Relaxed structures: Mo(110) on Y2SiO5(−111) (X2 oxyorthosilicate structure)

The metal film is strained to fit the substrate, and the learned potential PET-MAD placed it. DFT then relaxed the substrate's upper half and the film's two nearest planes, with the rest of the film rigid.

The substrate's slab alone (40 O, 8 Si and 16 Y atoms), relaxed in r2SCAN+rVV10:
64
Lattice="0.0849 7.9403 0 -9.5375 0 0 0 0 30.2424" pbc="T T F"
O -7.999 5.93 5.5
O -3.49 0.671 5.676
Y -0.515 5.414 5.823
Y -7.879 0.114 6.346
O -2.186 4.026 6.317
O -5.55 6.91 6.27
Si -4.835 0.364 6.511
O -6.074 1.439 6.547
O -0.557 7.296 6.732
O -9.173 1.95 7.126
Y -6.557 5.156 7.059
Y -1.949 1.122 7.151
O -4.619 4.204 7.642
O -9.205 4.611 7.642
Si -2.986 4.218 7.715
O -4.214 0.438 8.06
Si -8.74 3.123 8.179
O -7.638 6.921 8.176
O -7.147 3.366 8.405
O -2.463 5.534 8.537
O -2.709 2.829 8.592
Y -5.153 2.339 9.008
Y -0.366 6.321 9.042
O -1.608 0.215 9.237
O -9.395 2.911 9.652
Si -7.025 7.272 9.664
O -6.86 0.904 9.85
Y -3.55 7.168 9.813
O -5.685 6.387 9.869
Y -1.734 2.018 10.497
O -8.217 6.623 10.564
O -3.86 1.212 10.728
O -5.663 3.31 10.955
O -1.204 5.733 11.053
Y -7.746 2.47 11.176
O -3.724 6.05 11.825
O -2.669 3.578 11.857
Y -5.872 5.274 11.891
O -0.096 1.584 12.039
Si -2.392 5.146 12.003
O -7.893 4.273 12.459
Y -9.06 6.092 12.638
Y -4.352 2.152 12.701
O -6.778 1.659 13.092
O -6.968 6.894 13.172
O -2.35 1.119 13.27
Si -0.756 1.363 13.505
O -1.756 5.51 13.479
O -5.298 4.053 13.631
Si -6.519 0.275 13.98
O -0.213 7.811 14.038
O -4.886 0.275 14.058
Y -7.553 3.36 14.539
O -0.333 2.531 14.566
Y -2.853 7.269 14.61
O -8.865 5.122 14.959
O -3.432 3.04 15.121
Si -4.666 4.121 15.174
Y -1.621 4.372 15.322
O -7.326 0.487 15.371
O -3.85 5.508 15.404
Y -8.901 7.012 15.854
O -6.008 3.819 16.015
O -1.418 6.498 16.172

The strained film alone (44 Mo atoms), relaxed in r2SCAN+rVV10:
44
Lattice="0.0849 7.9403 0 -9.5375 0 0 0 0 30.2424" pbc="T T F"
Mo -7.606 0.414 18.25
Mo -4.997 1.136 18.25
Mo -2.388 1.858 18.25
Mo -9.317 2.579 18.25
Mo -6.708 3.301 18.25
Mo -4.099 4.023 18.25
Mo -1.49 4.745 18.25
Mo -8.419 5.467 18.25
Mo -5.81 6.189 18.25
Mo -3.201 6.91 18.25
Mo -0.592 7.632 18.25
Mo -2.839 0.412 20.384
Mo -0.23 1.134 20.384
Mo -7.159 1.856 20.384
Mo -4.55 2.578 20.384
Mo -1.941 3.3 20.384
Mo -8.87 4.022 20.384
Mo -6.261 4.744 20.384
Mo -3.652 5.465 20.384
Mo -1.043 6.187 20.384
Mo -7.972 6.909 20.384
Mo -5.363 7.631 20.384
Mo -7.607 0.414 22.608
Mo -4.998 1.135 22.608
Mo -2.389 1.857 22.608
Mo -9.318 2.579 22.608
Mo -6.709 3.301 22.608
Mo -4.1 4.023 22.608
Mo -1.491 4.745 22.608
Mo -8.42 5.466 22.608
Mo -5.811 6.188 22.608
Mo -3.202 6.91 22.608
Mo -0.593 7.632 22.608
Mo -2.838 0.414 24.831
Mo -0.229 1.135 24.831
Mo -7.158 1.857 24.831
Mo -4.549 2.579 24.831
Mo -1.94 3.301 24.831
Mo -8.869 4.023 24.831
Mo -6.26 4.745 24.831
Mo -3.651 5.466 24.831
Mo -1.042 6.188 24.831
Mo -7.971 6.91 24.831
Mo -5.362 7.632 24.831
